Relaxed structures from a DFT study of (3-dimethylaminopropyl)dimethylindium adsorbed on hydroxylated wurtzite ZnO(10-10), with 3.0 terminal OH, 3.0 bridging OH and 3.0 H2O per nm²

They can include metastable forms and reference structures, such as a clean host or a free molecule. Learned potentials proposed many of the starting structures, and made any amorphous part.

A slab (C7H50InNO80Zn64), relaxed in r2SCAN+rVV10 with the first 88 atoms held:
203
Lattice="12.9027 0 0 0 10.3924 0 0 0 35" pbc="T T F"
H 1.854 4.167 5.003
H 8.318 4.17 5.008
H 1.847 9.373 5
H 8.319 9.37 5.009
H 6.069 4.037 5.57
H 12.515 4.037 5.569
H 6.075 9.238 5.571
H 12.517 9.236 5.568
O 1.286 4.003 5.761
O 5.088 4.026 5.765
O 7.744 4.007 5.762
O 11.533 4.026 5.764
O 1.282 9.206 5.76
O 5.092 9.226 5.764
O 7.747 9.205 5.763
O 11.533 9.224 5.76
H 4.942 3.122 6.176
H 11.389 3.121 6.174
H 4.946 8.321 6.171
H 11.388 8.32 6.169
H 1.544 2.453 6.562
H 7.999 2.456 6.565
H 1.546 7.647 6.561
H 8.002 7.651 6.565
O 4.84 1.925 7.349
O 11.291 1.925 7.347
Zn 1.596 5.087 7.326
Zn 8.048 5.091 7.327
O 4.841 7.121 7.347
O 11.292 7.121 7.347
Zn 1.595 10.286 7.326
Zn 8.048 10.287 7.33
Zn 4.858 0.016 7.388
Zn 11.307 0.016 7.384
O 1.598 1.899 7.387
O 8.049 1.902 7.389
Zn 4.857 5.213 7.388
Zn 11.308 5.212 7.388
O 1.599 7.095 7.386
O 8.051 7.097 7.39
Zn 3.285 2.573 8.286
Zn 6.37 2.577 8.334
Zn 9.738 2.574 8.288
Zn 12.822 2.575 8.333
O 3.223 4.545 8.29
O 9.675 4.546 8.292
Zn 3.287 7.769 8.285
Zn 6.372 7.772 8.333
Zn 9.739 7.77 8.288
Zn 12.823 7.772 8.332
O 3.223 9.742 8.289
O 9.676 9.742 8.292
O 0.008 4.541 8.365
O 6.46 4.542 8.366
O 0.007 9.737 8.365
O 6.46 9.737 8.367
O 3.217 1.942 10.145
O 9.669 1.943 10.146
O 3.217 7.139 10.144
O 9.669 7.139 10.147
O 0 1.941 10.18
O 6.451 1.942 10.181
Zn 0.002 5.164 10.217
Zn 3.221 5.161 10.169
Zn 6.453 5.164 10.218
Zn 9.673 5.161 10.171
O 0 7.138 10.18
O 6.451 7.138 10.181
Zn 0.001 10.359 10.217
Zn 3.221 10.357 10.169
Zn 6.452 10.36 10.218
Zn 9.673 10.357 10.171
Zn 1.617 2.58 11.08
Zn 4.825 2.575 11.082
Zn 8.068 2.58 11.08
Zn 11.278 2.576 11.082
O 1.624 4.546 11.136
O 4.824 4.545 11.131
O 8.075 4.546 11.136
O 11.277 4.545 11.132
Zn 1.617 7.777 11.079
Zn 4.826 7.771 11.081
Zn 8.068 7.777 11.08
Zn 11.279 7.772 11.082
O 1.623 9.742 11.136
O 4.824 9.74 11.131
O 8.075 9.743 11.136
O 11.276 9.74 11.132
O 1.595 1.962 12.954
O 4.843 1.958 12.952
O 8.051 1.963 12.951
O 11.299 1.961 12.96
Zn 1.605 5.19 12.991
Zn 4.838 5.185 12.983
Zn 8.06 5.191 12.988
Zn 11.298 5.183 12.986
O 1.594 7.159 12.953
O 4.84 7.156 12.956
O 8.05 7.159 12.953
O 11.298 7.155 12.957
Zn 1.606 10.384 12.991
Zn 4.839 10.379 12.982
Zn 8.057 10.388 12.985
Zn 11.297 10.381 12.983
Zn 0.001 2.579 13.927
Zn 3.218 2.586 13.87
Zn 6.448 2.582 13.907
Zn 9.67 2.588 13.87
O 0.003 4.557 13.939
O 3.22 4.558 13.903
O 6.453 4.559 13.924
O 9.674 4.56 13.904
Zn 3.213 7.777 13.88
Zn 6.447 7.775 13.913
Zn 9.672 7.775 13.876
Zn 12.9 7.775 13.926
O 3.222 9.749 13.898
O 9.672 9.748 13.891
O 0.001 9.754 13.934
O 6.454 9.752 13.921
O 3.225 1.959 15.712
O 9.656 1.958 15.717
Zn 9.755 5.197 15.75
O 3.205 7.154 15.727
O 9.667 7.161 15.728
Zn 3.308 10.387 15.744
Zn 9.739 10.384 15.727
O -0.001 1.962 15.81
O 6.449 1.961 15.781
Zn 3.297 5.19 15.752
Zn 6.378 5.189 15.783
Zn 12.837 5.189 15.801
O 6.443 7.16 15.79
O 12.893 7.163 15.806
Zn 6.38 10.382 15.777
Zn 12.841 10.38 15.796
Zn 8.064 2.519 16.742
Zn 4.822 2.633 16.696
Zn 11.261 2.631 16.69
O 1.622 4.507 16.694
O 4.833 4.541 16.733
O 8.07 4.52 16.688
O 11.28 4.537 16.738
Zn 4.809 7.825 16.701
Zn 11.268 7.832 16.722
O 1.628 9.705 16.678
O 4.838 9.733 16.73
O 8.068 9.706 16.683
O 11.269 9.746 16.728
Zn 1.64 2.505 16.764
Zn 1.62 7.705 16.779
Zn 8.069 7.698 16.755
H 1.669 5.048 17.527
H 8.118 5.074 17.513
H 1.707 10.271 17.497
H 8.108 10.251 17.51
H 11.104 0.493 17.847
H 4.783 0.547 17.911
H 4.727 5.739 17.918
H 11.18 5.739 17.937
O 2.027 1.383 18.282
O 4.634 1.448 18.321
O 8.367 1.43 18.31
O 10.929 1.397 18.281
O 1.931 6.613 18.331
O 4.579 6.643 18.327
O 8.371 6.62 18.325
O 11.025 6.644 18.337
H 9.916 1.418 18.435
H 3.64 1.449 18.488
H 3.596 6.652 18.522
H 10.042 6.652 18.526
H 0.148 9.728 18.936
H 1.447 1.557 19.033
H 12.691 3.689 18.961
H 7.863 1.617 19.106
H 1.339 6.754 19.075
H 7.79 6.779 19.073
C 0.155 3.384 19.947
H 1.247 3.428 19.929
C 12.816 9.819 19.999
H 11.967 9.151 20.185
In 12.131 1.463 20.524
H 2.03 9.832 20.462
H 12.71 4.14 20.657
H 1.256 8.329 20.898
C 1.101 9.417 20.868
H 9.602 2.4 20.987
H 2.465 1.383 21.25
C 10.223 1.708 21.56
H 9.684 0.763 21.652
C 2.061 1.615 22.235
H 1.918 2.694 22.296
C 0.919 9.871 22.314
N 0.777 0.942 22.434
H 10.344 2.131 22.559
H 12.899 9.43 22.704
H 2.792 1.306 22.996
H 1.748 9.525 22.952
C 0.223 1.307 23.734
H 0.093 2.389 23.785
H 12.152 0.835 23.863
H 0.882 0.995 24.558

A slab (C7H50InNO80Zn64), relaxed in r2SCAN+rVV10 with the first 88 atoms held:
203
Lattice="12.9027 0 0 0 10.3924 0 0 0 35" pbc="T T F"
H 1.854 4.167 5.003
H 8.318 4.17 5.008
H 1.847 9.373 5
H 8.319 9.37 5.009
H 6.069 4.037 5.57
H 12.515 4.037 5.569
H 6.075 9.238 5.571
H 12.517 9.236 5.568
O 1.286 4.003 5.761
O 5.088 4.026 5.765
O 7.744 4.007 5.762
O 11.533 4.026 5.764
O 1.282 9.206 5.76
O 5.092 9.226 5.764
O 7.747 9.205 5.763
O 11.533 9.224 5.76
H 4.942 3.122 6.176
H 11.389 3.121 6.174
H 4.946 8.321 6.171
H 11.388 8.32 6.169
H 1.544 2.453 6.562
H 7.999 2.456 6.565
H 1.546 7.647 6.561
H 8.002 7.651 6.565
O 4.84 1.925 7.349
O 11.291 1.925 7.347
Zn 1.596 5.087 7.326
Zn 8.048 5.091 7.327
O 4.841 7.121 7.347
O 11.292 7.121 7.347
Zn 1.595 10.286 7.326
Zn 8.048 10.287 7.33
Zn 4.858 0.016 7.388
Zn 11.307 0.016 7.384
O 1.598 1.899 7.387
O 8.049 1.902 7.389
Zn 4.857 5.213 7.388
Zn 11.308 5.212 7.388
O 1.599 7.095 7.386
O 8.051 7.097 7.39
Zn 3.285 2.573 8.286
Zn 6.37 2.577 8.334
Zn 9.738 2.574 8.288
Zn 12.822 2.575 8.333
O 3.223 4.545 8.29
O 9.675 4.546 8.292
Zn 3.287 7.769 8.285
Zn 6.372 7.772 8.333
Zn 9.739 7.77 8.288
Zn 12.823 7.772 8.332
O 3.223 9.742 8.289
O 9.676 9.742 8.292
O 0.008 4.541 8.365
O 6.46 4.542 8.366
O 0.007 9.737 8.365
O 6.46 9.737 8.367
O 3.217 1.942 10.145
O 9.669 1.943 10.146
O 3.217 7.139 10.144
O 9.669 7.139 10.147
O 0 1.941 10.18
O 6.451 1.942 10.181
Zn 0.002 5.164 10.217
Zn 3.221 5.161 10.169
Zn 6.453 5.164 10.218
Zn 9.673 5.161 10.171
O 0 7.138 10.18
O 6.451 7.138 10.181
Zn 0.001 10.359 10.217
Zn 3.221 10.357 10.169
Zn 6.452 10.36 10.218
Zn 9.673 10.357 10.171
Zn 1.617 2.58 11.08
Zn 4.825 2.575 11.082
Zn 8.068 2.58 11.08
Zn 11.278 2.576 11.082
O 1.624 4.546 11.136
O 4.824 4.545 11.131
O 8.075 4.546 11.136
O 11.277 4.545 11.132
Zn 1.617 7.777 11.079
Zn 4.826 7.771 11.081
Zn 8.068 7.777 11.08
Zn 11.279 7.772 11.082
O 1.623 9.742 11.136
O 4.824 9.74 11.131
O 8.075 9.743 11.136
O 11.276 9.74 11.132
O 1.602 1.965 12.951
O 4.847 1.962 12.96
O 8.045 1.964 12.955
O 11.294 1.959 12.953
Zn 1.607 5.192 12.988
Zn 4.845 5.182 12.985
Zn 8.056 5.191 12.991
Zn 11.289 5.186 12.984
O 1.597 7.16 12.951
O 4.846 7.155 12.956
O 8.046 7.16 12.953
O 11.291 7.158 12.956
Zn 1.606 10.389 12.985
Zn 4.846 10.382 12.982
Zn 8.058 10.387 12.991
Zn 11.29 10.38 12.983
Zn 3.22 2.588 13.875
Zn 6.451 2.58 13.931
Zn 9.669 2.587 13.871
Zn 12.9 2.584 13.906
O 0.001 4.561 13.925
O 3.221 4.559 13.901
O 6.453 4.558 13.937
O 9.671 4.559 13.902
Zn 3.219 7.776 13.872
Zn 6.449 7.777 13.923
Zn 9.665 7.782 13.878
Zn 12.898 7.777 13.913
O 3.221 9.75 13.891
O 0.003 9.754 13.921
O 6.452 9.757 13.935
O 9.672 9.754 13.902
Zn 9.756 0.001 15.749
O 3.211 1.96 15.722
O 9.674 1.966 15.715
Zn 3.298 5.197 15.746
O 3.212 7.162 15.724
O 9.658 7.157 15.724
Zn 3.288 10.387 15.727
O -0.001 1.964 15.78
O 6.449 1.967 15.816
Zn 6.38 5.189 15.8
Zn 9.75 5.194 15.75
Zn 12.829 5.192 15.783
O 6.444 7.163 15.801
O 12.894 7.163 15.79
Zn 6.39 10.386 15.796
Zn 12.831 10.385 15.776
Zn 1.615 2.519 16.743
Zn 4.812 2.634 16.712
Zn 11.275 2.636 16.696
O 1.616 4.521 16.688
O 4.822 4.54 16.732
O 8.073 4.521 16.694
O 11.283 4.545 16.734
Zn 4.815 7.828 16.709
Zn 11.261 7.83 16.7
O 1.617 9.709 16.683
O 4.82 9.742 16.727
O 8.075 9.71 16.683
O 11.289 9.737 16.728
Zn 8.089 2.513 16.767
Zn 1.617 7.701 16.755
Zn 8.073 7.708 16.771
H 1.665 5.074 17.514
H 8.11 5.06 17.527
H 1.655 10.254 17.511
H 8.157 10.265 17.506
H 4.649 0.472 17.835
H 11.242 0.553 17.914
H 4.731 5.747 17.93
H 11.172 5.745 17.918
O 1.914 1.432 18.312
O 4.479 1.373 18.283
O 8.496 1.409 18.289
O 11.097 1.456 18.323
O 1.922 6.623 18.324
O 8.376 6.638 18.341
O 11.025 6.649 18.325
O 4.575 6.651 18.331
H 3.468 1.401 18.437
H 10.105 1.458 18.499
H 3.591 6.658 18.519
H 10.041 6.664 18.517
H 7.903 1.496 19.043
H 7.004 3.494 19.036
H 1.41 1.627 19.107
H 1.347 6.787 19.076
H 7.813 6.857 19.09
H 6.296 9.647 19.162
H 5.387 4.041 19.43
C 6.265 3.54 19.845
C 6.607 9.998 20.151
H 7.698 10.001 20.181
In 5.637 1.544 20.558
H 7.386 5.223 20.697
H 6.248 9.273 20.887
H 3.053 0.767 21.044
C 6.841 4.325 21.02
H 8.596 3.108 21.169
C 3.723 1.424 21.605
H 3.245 2.402 21.695
H 6.033 4.687 21.664
C 7.81 3.477 21.836
H 8.727 0.999 21.941
N 7.156 2.296 22.43
H 3.828 1.003 22.607
H 8.3 4.068 22.627
C 8.148 1.295 22.815
H 7.644 0.412 23.21
H 5.572 3.374 23.302
H 8.837 1.681 23.581
C 6.348 2.667 23.591
H 5.86 1.779 23.993
H 6.968 3.12 24.379

A slab (C7H50InNO80Zn64), relaxed in r2SCAN+rVV10 with the first 88 atoms held:
203
Lattice="12.9027 0 0 0 10.3924 0 0 0 35" pbc="T T F"
H 1.854 4.167 5.003
H 8.318 4.17 5.008
H 1.847 9.373 5
H 8.319 9.37 5.009
H 6.069 4.037 5.57
H 12.515 4.037 5.569
H 6.075 9.238 5.571
H 12.517 9.236 5.568
O 1.286 4.003 5.761
O 5.088 4.026 5.765
O 7.744 4.007 5.762
O 11.533 4.026 5.764
O 1.282 9.206 5.76
O 5.092 9.226 5.764
O 7.747 9.205 5.763
O 11.533 9.224 5.76
H 4.942 3.122 6.176
H 11.389 3.121 6.174
H 4.946 8.321 6.171
H 11.388 8.32 6.169
H 1.544 2.453 6.562
H 7.999 2.456 6.565
H 1.546 7.647 6.561
H 8.002 7.651 6.565
O 4.84 1.925 7.349
O 11.291 1.925 7.347
Zn 1.596 5.087 7.326
Zn 8.048 5.091 7.327
O 4.841 7.121 7.347
O 11.292 7.121 7.347
Zn 1.595 10.286 7.326
Zn 8.048 10.287 7.33
Zn 4.858 0.016 7.388
Zn 11.307 0.016 7.384
O 1.598 1.899 7.387
O 8.049 1.902 7.389
Zn 4.857 5.213 7.388
Zn 11.308 5.212 7.388
O 1.599 7.095 7.386
O 8.051 7.097 7.39
Zn 3.285 2.573 8.286
Zn 6.37 2.577 8.334
Zn 9.738 2.574 8.288
Zn 12.822 2.575 8.333
O 3.223 4.545 8.29
O 9.675 4.546 8.292
Zn 3.287 7.769 8.285
Zn 6.372 7.772 8.333
Zn 9.739 7.77 8.288
Zn 12.823 7.772 8.332
O 3.223 9.742 8.289
O 9.676 9.742 8.292
O 0.008 4.541 8.365
O 6.46 4.542 8.366
O 0.007 9.737 8.365
O 6.46 9.737 8.367
O 3.217 1.942 10.145
O 9.669 1.943 10.146
O 3.217 7.139 10.144
O 9.669 7.139 10.147
O 0 1.941 10.18
O 6.451 1.942 10.181
Zn 0.002 5.164 10.217
Zn 3.221 5.161 10.169
Zn 6.453 5.164 10.218
Zn 9.673 5.161 10.171
O 0 7.138 10.18
O 6.451 7.138 10.181
Zn 0.001 10.359 10.217
Zn 3.221 10.357 10.169
Zn 6.452 10.36 10.218
Zn 9.673 10.357 10.171
Zn 1.617 2.58 11.08
Zn 4.825 2.575 11.082
Zn 8.068 2.58 11.08
Zn 11.278 2.576 11.082
O 1.624 4.546 11.136
O 4.824 4.545 11.131
O 8.075 4.546 11.136
O 11.277 4.545 11.132
Zn 1.617 7.777 11.079
Zn 4.826 7.771 11.081
Zn 8.068 7.777 11.08
Zn 11.279 7.772 11.082
O 1.623 9.742 11.136
O 4.824 9.74 11.131
O 8.075 9.743 11.136
O 11.276 9.74 11.132
O 8.049 7.157 12.944
O 11.29 7.152 12.946
O 1.609 1.962 12.954
O 4.831 1.958 12.959
O 8.046 1.963 12.952
O 11.294 1.96 12.956
Zn 1.615 5.189 12.991
Zn 4.829 5.186 12.986
Zn 8.058 5.189 12.985
Zn 11.292 5.182 12.981
O 1.617 7.159 12.958
O 4.823 7.16 12.968
Zn 1.621 10.384 12.991
Zn 4.827 10.376 12.987
Zn 8.059 10.389 12.987
Zn 11.291 10.382 12.983
Zn 0.003 2.569 13.916
Zn 3.216 2.593 13.894
Zn 6.442 2.572 13.913
Zn 9.668 2.58 13.874
O 0.003 4.545 13.908
O 6.448 4.549 13.909
O 3.22 4.57 13.937
O 9.671 4.551 13.893
Zn -0.001 7.787 13.882
Zn 3.212 7.764 13.936
Zn 6.449 7.787 13.89
Zn 9.667 7.781 13.864
O 3.221 9.739 13.925
O 0.005 9.763 13.919
O 6.45 9.764 13.922
O 9.672 9.753 13.9
O 3.211 1.967 15.742
O 9.659 1.959 15.723
Zn 9.747 5.186 15.735
O 9.661 7.148 15.706
O 12.88 7.157 15.734
Zn 9.751 10.387 15.748
Zn 6.388 0 15.782
O 6.442 1.973 15.796
O 12.9 1.957 15.794
Zn 3.284 5.183 15.8
Zn 6.399 5.186 15.756
Zn 12.827 5.191 15.755
O 3.203 7.155 15.824
O 6.466 7.157 15.751
Zn 3.295 10.391 15.77
Zn 12.84 10.376 15.785
Zn 4.816 2.632 16.723
Zn 11.269 2.627 16.696
O 1.595 4.502 16.694
O 4.855 4.549 16.737
O 8.071 4.516 16.684
O 11.283 4.538 16.718
Zn 8.075 7.693 16.749
Zn 4.857 7.841 16.689
Zn 11.265 7.827 16.657
O 1.617 9.696 16.696
O 4.842 9.742 16.734
O 8.069 9.704 16.686
O 11.283 9.733 16.727
Zn 1.614 2.5 16.787
Zn 8.072 2.51 16.761
Zn 1.573 7.696 16.793
H 1.517 5.046 17.522
H 8.135 5.086 17.5
H 1.659 10.256 17.522
H 8.119 10.255 17.512
H 4.975 5.674 17.846
H 11.185 5.706 17.845
H 4.735 0.54 17.939
H 11.182 0.54 17.914
O 1.918 1.372 18.318
O 4.582 1.445 18.339
O 8.375 1.423 18.323
O 11.033 1.445 18.32
O 1.246 6.602 18.349
O 5.126 6.592 18.267
O 8.425 6.616 18.309
O 11.081 6.613 18.281
H 3.598 1.449 18.531
H 10.051 1.455 18.514
H 10.111 6.647 18.522
H 0.315 6.668 18.605
H 3.412 4.383 18.822
H 4.467 6.721 18.973
H 7.787 6.734 19.018
H 1.37 1.538 19.089
H 7.8 1.583 19.076
H 3.245 8.752 19.053
C 3.095 4.445 19.866
H 2.214 3.797 19.958
C 3.456 8.363 20.055
H 4.539 8.383 20.197
In 2.367 6.46 20.44
H 5.168 4.353 20.479
H 4.316 2.857 20.754
C 4.2 3.948 20.794
H 3.032 9.083 20.761
H 12.608 6.96 20.964
H 5.596 6.238 21.375
C 0.531 6.639 21.604
H 0.246 5.685 22.055
C 3.933 4.326 22.247
C 5.162 6.408 22.36
H 0.636 7.375 22.403
H 2.967 3.906 22.545
N 3.847 5.781 22.451
H 5.061 7.484 22.504
H 4.698 3.898 22.918
H 5.851 6.01 23.122
C 3.235 6.091 23.737
H 2.235 5.661 23.78
H 3.149 7.173 23.85
H 3.829 5.699 24.578

A slab (C7H50InNO80Zn64), relaxed in r2SCAN+rVV10 with the first 88 atoms held:
203
Lattice="12.9027 0 0 0 10.3924 0 0 0 35" pbc="T T F"
H 1.854 4.167 5.003
H 8.318 4.17 5.008
H 1.847 9.373 5
H 8.319 9.37 5.009
H 6.069 4.037 5.57
H 12.515 4.037 5.569
H 6.075 9.238 5.571
H 12.517 9.236 5.568
O 1.286 4.003 5.761
O 5.088 4.026 5.765
O 7.744 4.007 5.762
O 11.533 4.026 5.764
O 1.282 9.206 5.76
O 5.092 9.226 5.764
O 7.747 9.205 5.763
O 11.533 9.224 5.76
H 4.942 3.122 6.176
H 11.389 3.121 6.174
H 4.946 8.321 6.171
H 11.388 8.32 6.169
H 1.544 2.453 6.562
H 7.999 2.456 6.565
H 1.546 7.647 6.561
H 8.002 7.651 6.565
O 4.84 1.925 7.349
O 11.291 1.925 7.347
Zn 1.596 5.087 7.326
Zn 8.048 5.091 7.327
O 4.841 7.121 7.347
O 11.292 7.121 7.347
Zn 1.595 10.286 7.326
Zn 8.048 10.287 7.33
Zn 4.858 0.016 7.388
Zn 11.307 0.016 7.384
O 1.598 1.899 7.387
O 8.049 1.902 7.389
Zn 4.857 5.213 7.388
Zn 11.308 5.212 7.388
O 1.599 7.095 7.386
O 8.051 7.097 7.39
Zn 3.285 2.573 8.286
Zn 6.37 2.577 8.334
Zn 9.738 2.574 8.288
Zn 12.822 2.575 8.333
O 3.223 4.545 8.29
O 9.675 4.546 8.292
Zn 3.287 7.769 8.285
Zn 6.372 7.772 8.333
Zn 9.739 7.77 8.288
Zn 12.823 7.772 8.332
O 3.223 9.742 8.289
O 9.676 9.742 8.292
O 0.008 4.541 8.365
O 6.46 4.542 8.366
O 0.007 9.737 8.365
O 6.46 9.737 8.367
O 3.217 1.942 10.145
O 9.669 1.943 10.146
O 3.217 7.139 10.144
O 9.669 7.139 10.147
O 0 1.941 10.18
O 6.451 1.942 10.181
Zn 0.002 5.164 10.217
Zn 3.221 5.161 10.169
Zn 6.453 5.164 10.218
Zn 9.673 5.161 10.171
O 0 7.138 10.18
O 6.451 7.138 10.181
Zn 0.001 10.359 10.217
Zn 3.221 10.357 10.169
Zn 6.452 10.36 10.218
Zn 9.673 10.357 10.171
Zn 1.617 2.58 11.08
Zn 4.825 2.575 11.082
Zn 8.068 2.58 11.08
Zn 11.278 2.576 11.082
O 1.624 4.546 11.136
O 4.824 4.545 11.131
O 8.075 4.546 11.136
O 11.277 4.545 11.132
Zn 1.617 7.777 11.079
Zn 4.826 7.771 11.081
Zn 8.068 7.777 11.08
Zn 11.279 7.772 11.082
O 1.623 9.742 11.136
O 4.824 9.74 11.131
O 8.075 9.743 11.136
O 11.276 9.74 11.132
O 1.603 1.964 12.951
O 4.848 1.961 12.96
O 8.045 1.963 12.955
O 11.295 1.958 12.952
Zn 1.608 5.19 12.988
Zn 4.846 5.181 12.986
Zn 8.055 5.19 12.991
Zn 11.289 5.186 12.984
O 1.597 7.158 12.951
O 4.846 7.154 12.956
O 8.045 7.159 12.953
O 11.29 7.157 12.956
Zn 1.606 10.388 12.984
Zn 4.846 10.38 12.982
Zn 8.058 10.386 12.991
Zn 11.289 10.379 12.983
Zn 3.221 2.586 13.875
Zn 6.45 2.578 13.932
Zn 9.67 2.586 13.869
Zn 12.9 2.583 13.905
O 0.001 4.559 13.925
O 3.222 4.558 13.902
O 6.453 4.556 13.939
O 9.671 4.558 13.903
Zn 3.219 7.773 13.873
Zn 6.449 7.775 13.924
Zn 9.665 7.78 13.879
Zn 12.898 7.775 13.913
O 3.221 9.747 13.889
O 0.002 9.752 13.92
O 6.452 9.755 13.935
O 9.672 9.752 13.902
Zn 9.757 -0.001 15.749
O 3.211 1.957 15.723
O 9.677 1.963 15.713
Zn 3.301 5.191 15.748
O 3.211 7.157 15.724
O 9.657 7.155 15.725
Zn 3.285 10.384 15.724
O 0 1.961 15.778
O 6.45 1.964 15.818
Zn 6.38 5.185 15.802
Zn 9.749 5.192 15.751
Zn 12.829 5.19 15.783
O 6.443 7.16 15.802
O 12.893 7.161 15.79
Zn 6.389 10.382 15.796
Zn 12.831 10.382 15.775
Zn 1.614 2.516 16.742
Zn 4.812 2.628 16.717
Zn 11.277 2.635 16.695
O 1.616 4.518 16.689
O 4.823 4.534 16.737
O 8.073 4.517 16.697
O 11.283 4.543 16.734
Zn 4.814 7.822 16.711
Zn 11.26 7.827 16.701
O 1.616 9.705 16.682
O 4.817 9.736 16.721
O 8.075 9.707 16.681
O 11.289 9.735 16.729
Zn 8.092 2.509 16.764
Zn 1.617 7.697 16.755
Zn 8.071 7.704 16.776
H 1.664 5.071 17.514
H 8.111 5.057 17.53
H 1.653 10.251 17.509
H 8.156 10.257 17.506
H 4.638 0.46 17.824
H 11.249 0.552 17.913
H 4.731 5.739 17.934
H 11.171 5.743 17.919
O 1.906 1.426 18.312
O 4.471 1.358 18.281
O 8.509 1.412 18.288
O 11.106 1.454 18.322
O 1.92 6.619 18.324
O 4.574 6.644 18.333
O 8.374 6.633 18.344
O 11.023 6.646 18.326
H 3.462 1.39 18.437
H 10.113 1.458 18.498
H 3.59 6.652 18.521
H 10.039 6.661 18.518
H 7.914 1.512 19.039
H 6.954 3.441 19.029
H 6.241 9.551 19.044
H 1.393 1.618 19.101
H 1.345 6.784 19.076
H 7.812 6.858 19.092
H 5.374 3.966 19.568
C 6.277 3.44 19.891
C 6.601 9.871 20.026
H 7.692 9.873 20.006
In 5.668 1.412 20.535
H 7.484 5.057 20.753
H 6.273 9.125 20.756
H 3.081 0.677 21.063
H 8.675 2.905 21.067
C 6.937 4.158 21.066
C 3.792 1.268 21.645
H 8.822 0.769 21.745
H 3.348 2.25 21.827
C 7.93 3.254 21.79
H 6.175 4.506 21.771
N 7.286 2.055 22.36
H 3.92 0.768 22.607
H 8.47 3.798 22.581
C 8.279 1.025 22.654
H 7.779 0.128 23.021
H 9 1.363 23.413
H 5.755 3.107 23.35
C 6.534 2.38 23.572
H 6.055 1.479 23.953
H 7.194 2.79 24.352
